Relaxed point defects in As2O3 (Fd-3m)

Each is one defect in a periodic cell, named by the atoms that it adds and removes. Nearby atoms may have rearranged, and its site needn't be the most stable one. Unless it was free, the lattice is the bulk crystal's, which may come from another functional.

F in place of one O atom (As32FO47, charge +1), loosely relaxed in r2SCAN+rVV10:
80
Lattice="0 10.9227 0 -10.9227 0 0 0 0 10.9227" pbc="T T T"
O -7.373 5.505 -0.001
O -5.398 7.398 0.007
O -1.956 10.904 0.016
F -8.978 10.885 0.051
O -8.193 2.759 0.783
O -2.669 8.178 0.809
As -4.318 4.283 1.141
As -1.198 1.122 1.182
As -6.566 6.632 1.153
As -9.779 9.733 1.198
As -7.03 1.609 1.537
As -9.323 3.911 1.586
As -1.531 7.015 1.601
As -3.84 9.318 1.594
O -10.873 0.039 1.884
O -5.426 5.462 1.922
O -8.172 0.805 2.688
O -10.105 2.744 2.725
O -6.231 2.737 2.7
O -8.159 4.679 2.732
O -2.679 6.242 2.748
O -4.616 8.169 2.742
O -0.738 8.195 2.729
O -2.675 10.112 2.734
O -5.402 10.909 3.524
O -10.883 5.447 3.558
As -9.31 1.583 3.86
As -7 3.885 3.868
As -3.836 7.021 3.897
As -1.538 9.326 3.902
As -4.273 1.145 4.304
As -1.103 4.287 4.336
As -9.731 6.607 4.328
As -6.572 9.763 4.289
O -8.152 2.727 4.641
O -2.684 8.176 4.672
O -7.371 0 5.416
O -5.424 1.94 5.445
O -3.489 0.02 5.504
O -10.875 3.509 5.497
O -1.892 5.434 5.493
O -8.937 5.457 5.476
O -10.888 7.378 5.482
O -5.43 8.993 5.457
O -8.159 8.193 6.246
O -2.685 2.713 6.321
As -6.614 1.159 6.568
As -9.714 4.312 6.622
As -1.105 6.592 6.639
As -4.314 9.772 6.632
As -1.689 1.446 7.045
As -3.873 3.868 7.045
As -7.004 7.057 7.043
As -9.312 9.341 7.025
O -5.467 0.02 7.384
O -10.879 5.435 7.422
O -2.819 0.755 8.237
O -4.703 2.738 8.174
O -2.694 4.603 8.205
O -8.153 6.278 8.202
O -10.105 8.204 8.186
O -6.223 8.219 8.186
O -8.181 10.154 8.166
O -0.78 2.56 8.368
O -0.095 0.018 8.936
O -5.429 5.469 8.978
As -4.007 1.571 9.345
As -9.306 7.069 9.343
As -7.027 9.38 9.309
As -10.296 1.57 9.361
As -1.702 3.885 9.479
As -6.62 4.353 9.763
As -4.275 6.609 9.77
As -1.18 9.745 9.802
O -8.165 8.236 10.123
O -2.826 2.685 10.165
O -0.109 1.99 10.91
O -5.476 3.529 10.9
O -3.489 5.408 10.893
O -10.865 9.035 10.891

F in place of one O atom (As32FO47, charge -1), loosely relaxed in r2SCAN+rVV10:
80
Lattice="0 10.9227 0 -10.9227 0 0 0 0 10.9227" pbc="T T T"
O -0.099 1.927 0.03
O -5.463 3.538 0.022
O -7.399 5.466 0.001
O -3.53 5.463 0.002
O -2.047 10.921 0.001
O -8.119 2.681 0.793
O -2.764 8.189 0.806
As -9.803 10.011 0.91
As -6.619 6.632 1.138
As -1.263 1.164 1.164
As -4.318 4.329 1.171
As -9.281 3.833 1.547
As -6.891 1.575 1.57
As -1.599 7.051 1.579
As -3.911 9.348 1.576
O -0.097 0.027 1.922
O -5.464 5.494 1.932
O -8.119 0.791 2.674
O -10.083 2.715 2.713
O -8.188 4.67 2.719
O -2.757 6.259 2.729
O -4.697 8.194 2.727
O -0.827 8.175 2.747
O -2.764 10.121 2.732
O -6.214 2.809 2.807
O -5.458 0.019 3.539
O -0.027 5.46 3.528
As -9.281 1.545 3.828
As -7.051 3.914 3.913
As -3.908 7.046 3.877
As -1.599 9.345 3.869
As -4.314 1.17 4.328
As -1.169 4.308 4.311
As -9.801 6.613 4.31
As -6.618 9.783 4.292
O -8.188 2.718 4.665
O -2.757 8.195 4.661
O -5.463 8.988 5.431
O -7.398 -0.001 5.456
O -3.53 0 5.463
O -5.464 1.933 5.489
O -0.029 3.524 5.464
O -9.028 5.461 5.464
O -1.958 5.46 5.46
O -0.029 7.398 5.459
O -2.757 2.726 6.264
O -8.189 8.201 6.255
As -6.623 1.138 6.624
As -9.803 4.309 6.615
As -1.171 6.612 6.611
As -4.318 9.753 6.594
As -3.908 3.876 7.047
As -7.053 7.008 7.011
As -1.601 1.577 7.057
As -9.282 9.375 7.091
O -0.029 5.461 7.396
O -5.464 10.902 7.381
O -6.216 8.117 8.115
O -2.768 0.8 8.193
O -4.7 2.727 8.195
O -0.827 2.745 8.18
O -2.758 4.664 8.195
O -8.189 6.254 8.208
O -10.084 8.206 8.207
O -8.121 10.133 8.241
O -5.464 5.433 8.993
O -0.099 10.892 8.999
As -3.916 1.574 9.349
As -1.602 3.87 9.345
As -6.894 9.351 9.345
As -9.283 7.094 9.378
As -6.622 4.297 9.787
As -4.316 6.596 9.755
As -1.264 9.757 9.759
As -9.805 0.912 10.011
O -2.768 2.733 10.119
O -8.122 8.25 10.129
F -7.465 0.022 10.91
O -5.46 7.39 10.902
O -0.097 8.997 10.894

F in place of one O atom (As32FO47, atomic moments summing to 0.6 μB), loosely relaxed in r2SCAN+rVV10:
80
Lattice="0 10.9227 0 -10.9227 0 0 0 0 10.9227" pbc="T T T"
O -5.446 3.508 0.036
O -7.393 5.423 0.006
F -8.53 10.455 0.466
O -2.719 8.21 0.774
O -8.15 2.702 0.851
As -1.018 1.19 1.096
As -6.614 6.612 1.121
As -4.304 4.32 1.17
As -9.809 9.554 1.37
As -3.863 9.376 1.544
As -9.306 3.875 1.586
As -1.605 7.039 1.568
As -6.994 1.587 1.678
O -10.758 0.047 1.875
O -5.455 5.485 1.927
O -10.108 2.742 2.741
O -2.756 6.279 2.721
O -4.667 8.232 2.688
O -0.824 8.216 2.71
O -2.722 10.152 2.709
O -8.142 0.829 2.842
O -6.236 2.778 2.809
O -8.185 4.683 2.752
O -0.033 5.483 3.511
O -5.463 0.036 3.552
As -9.337 1.617 3.928
As -7.053 3.927 3.937
As -3.926 7.071 3.852
As -1.607 9.361 3.882
As -4.319 1.187 4.349
As -1.185 4.333 4.292
As -9.799 6.621 4.305
As -6.62 9.799 4.311
O -2.76 8.208 4.641
O -8.208 2.783 4.725
O -0.042 3.541 5.44
O -1.972 5.481 5.442
O -0.033 7.413 5.444
O -5.459 8.993 5.437
O -3.53 0.009 5.472
O -5.483 1.932 5.511
O -9.028 5.469 5.453
O -7.4 10.915 5.498
O -2.804 2.737 6.243
O -8.19 8.168 6.241
As -9.817 4.315 6.602
As -1.186 6.627 6.593
As -4.312 9.756 6.603
As -6.618 1.128 6.662
As -1.625 1.603 7.016
As -3.95 3.878 7.048
As -7.05 6.989 6.994
As -9.313 9.328 7.051
O -0.041 5.477 7.377
O -5.455 10.891 7.412
O -0.864 2.784 8.133
O -8.201 6.196 8.14
O -6.235 8.119 8.143
O -2.74 0.799 8.189
O -4.693 2.711 8.215
O -2.798 4.68 8.185
O -10.109 8.169 8.184
O -8.158 10.072 8.22
O -10.856 0.069 8.906
O -5.473 5.412 8.993
As -1.618 3.904 9.317
As -9.331 6.985 9.308
As -6.998 9.248 9.332
As -3.88 1.567 9.356
As -9.726 1.325 9.591
As -4.313 6.573 9.741
As -1.019 9.818 9.731
As -6.606 4.259 9.797
O -2.735 2.732 10.12
O -8.141 8.079 10.089
O -10.856 2.013 10.844
O -1.806 0.014 10.904
O -3.522 5.453 10.919
O -5.46 7.376 10.884
O -10.758 9.041 10.878
